Relaxed structures: R-3 MgPdF6(0001) on P41212 SiO2(101)

2 cells of MgPdF6(0001) on 1 of SiO2(101), with [11-20] along [010]; the film is strained by +1.9% and +0.5% in the plane and −1.1% along its normal. The learned potential PET-MAD placed the film on the substrate, for up to three pairs of terminations. DFT then relaxed up to 6 Å on each side of the interface, with the rest of the substrate held and the rest of the film rigid, and the same atoms of each slab alone.

The interface (48 F, 8 Mg, 40 O, 8 Pd and 20 Si atoms), relaxed in r2SCAN+rVV10:
124
Lattice="4.9536 0 0 0 8.4577 0 0 0 50.4" pbc="T T F"
O 3.907 5.023 6.665
O 3.921 7.579 7.819
Si 4.208 5.911 7.881
O 0.823 5.942 8.421
O 2.117 0.856 8.631
O 4.556 1.629 8.631
Si 1.109 2.041 8.738
Si 3.637 0.254 8.867
O 1.571 3.469 9.084
O 3.326 5.465 9.242
Si 1.78 5.123 9.375
O 3.789 8.297 10.409
O 1.321 5.317 10.9
Si 3.987 0.318 11.947
O 3.653 1.9 11.949
O 0.569 0.077 12.378
Si 0.964 4.868 12.389
O 4.385 4.381 12.482
Si 3.441 3.158 12.948
O 1.908 3.646 12.855
O 3.046 7.95 12.959
O 1.174 6.131 13.368
Si 1.513 7.708 13.393
O 3.779 2.687 14.454
O 1.302 8.242 14.899
Si 3.989 3.22 15.96
O 3.651 4.797 15.984
O 0.569 2.978 16.393
Si 0.964 7.77 16.404
O 4.385 7.282 16.497
O 1.908 6.547 16.87
O 3.046 2.393 16.974
Si 3.441 6.06 16.963
O 1.174 0.575 17.383
Si 1.513 2.152 17.408
O 3.779 5.588 18.469
O 1.302 2.685 18.914
Si 3.989 6.121 19.975
O 3.651 7.698 19.999
Si 0.964 2.213 20.419
O 0.569 5.88 20.409
O 4.385 1.726 20.512
O 1.908 0.991 20.885
Si 3.441 0.503 20.979
O 3.046 5.295 20.989
O 1.17 3.478 21.385
Si 1.513 5.051 21.45
O 3.802 0.018 22.442
O 1.33 5.472 23.002
O 0.974 8.194 23.841
Si 4.395 0.261 23.92
O 4.216 1.835 24.261
Si 1.347 4.925 24.531
O 2.451 3.774 24.702
O 3.478 7.777 24.866
O 4.909 4.287 24.987
Si 3.838 3.105 25.167
Si 1.883 7.844 25.175
O 1.506 6.228 25.544
O 1.361 0.501 26.15
F 3.762 2.673 26.681
Mg 0.728 6.008 27.52
F 4.008 5.153 27.633
F 1.601 4.287 27.929
F 4.813 7.812 27.98
F 2.092 1.148 28.299
F 2.205 6.98 28.252
Pd 3.221 3.994 29
Pd 1.218 8.268 29.276
F 4.871 3.796 29.993
F 0.221 1.117 30.253
F 2.472 2.797 30.286
F 2.734 5.469 30.276
F 0.272 6.858 30.262
F 2.661 8.386 30.518
Mg 0.866 2.641 31.371
Mg 3.547 6.859 31.406
F 4.248 2.558 32.529
F 1.65 4.088 32.513
F 4.366 5.486 32.536
F 1.844 6.756 32.541
F 1.856 1.335 32.574
F 4.221 8.306 32.58
Pd 3.443 1.234 33.646
Pd 0.966 5.463 33.646
F 0.046 1.187 34.758
F 2.711 2.609 34.757
F 0.133 4.136 34.754
F 2.522 5.416 34.758
F 0.234 6.838 34.757
F 2.61 8.365 34.754
Mg 3.442 4.053 35.874
Mg 0.965 8.282 35.874
F 1.695 1.263 36.997
F 4.367 2.693 36.985
F 1.797 3.97 36.995
F 4.172 5.492 36.997
F 1.89 6.922 36.985
F 4.273 8.199 36.995
Pd 0.966 2.643 38.103
Pd 3.443 6.872 38.103
F 0.133 1.317 39.211
F 2.522 2.597 39.215
F 0.234 4.019 39.214
F 2.61 5.545 39.211
F 0.046 6.825 39.215
F 2.711 8.247 39.214
Mg 3.442 1.273 40.287
Mg 0.982 5.44 40.331
F 1.804 1.212 41.425
F 4.215 2.632 41.449
F 1.887 4.141 41.466
F 4.313 5.501 41.581
F 1.808 6.923 41.573
F 4.26 8.32 41.559
Pd 3.468 3.949 42.63
Pd 0.964 8.445 42.629
Mg 3.44 6.855 42.763
F 2.661 2.651 43.649
F 0.231 1.306 43.676
F 0.033 3.939 43.698
F 2.761 5.357 43.732
F 2.528 8.32 43.688
F 0.12 7.146 43.754

The strained slab of R-3 MgPdF6(0001) alone (48 F, 8 Mg and 8 Pd atoms), relaxed in r2SCAN+rVV10:
64
Lattice="4.9536 0 0 0 8.4577 0 0 0 28.8" pbc="T T F"
F 4.278 5.102 6.521
F 1.654 6.943 6.548
F 4.173 2.484 6.649
F 1.877 3.93 6.612
F 4.382 8.355 6.589
F 1.738 1.2 6.67
Mg 0.968 5.426 7.487
Pd 3.441 3.825 7.667
Pd 0.938 8.335 7.664
F 0.147 3.953 8.724
F 2.598 5.358 8.699
F 0.093 6.77 8.689
F 2.515 8.169 8.842
F 0.173 1.17 8.861
F 2.616 2.61 8.891
Mg 3.426 6.848 9.901
Mg 0.967 2.532 9.967
F 1.685 4.035 11.05
F 4.357 5.473 11.039
F 1.797 6.703 11.047
F 1.858 1.208 11.104
F 4.279 2.508 11.083
F 4.179 8.246 11.083
Pd 3.436 1.175 12.173
Pd 0.96 5.404 12.173
F 0.039 1.128 13.285
F 2.704 2.55 13.284
F 0.127 4.077 13.281
F 2.516 5.357 13.285
F 0.228 6.779 13.284
F 2.603 8.306 13.281
Mg 3.435 3.994 14.401
Mg 0.959 8.223 14.401
F 1.689 1.204 15.524
F 4.361 2.634 15.511
F 1.79 3.912 15.522
F 4.166 5.433 15.524
F 1.884 6.863 15.511
F 4.267 8.141 15.522
Pd 0.96 2.585 16.63
Pd 3.436 6.814 16.63
F 0.127 1.258 17.738
F 2.516 2.538 17.742
F 0.228 3.96 17.741
F 2.603 5.487 17.738
F 0.039 6.767 17.742
F 2.704 8.189 17.741
Mg 3.436 1.214 18.814
Mg 0.976 5.381 18.858
F 1.798 1.154 19.952
F 4.209 2.573 19.976
F 1.881 4.082 19.993
F 4.306 5.442 20.108
F 1.802 6.865 20.1
F 4.253 8.261 20.086
Pd 3.462 3.89 21.157
Pd 0.958 8.386 21.156
Mg 3.434 6.796 21.29
F 0.224 1.247 22.203
F 2.654 2.593 22.176
F 0.026 3.881 22.224
F 2.522 8.261 22.215
F 2.754 5.299 22.259
F 0.114 7.087 22.28
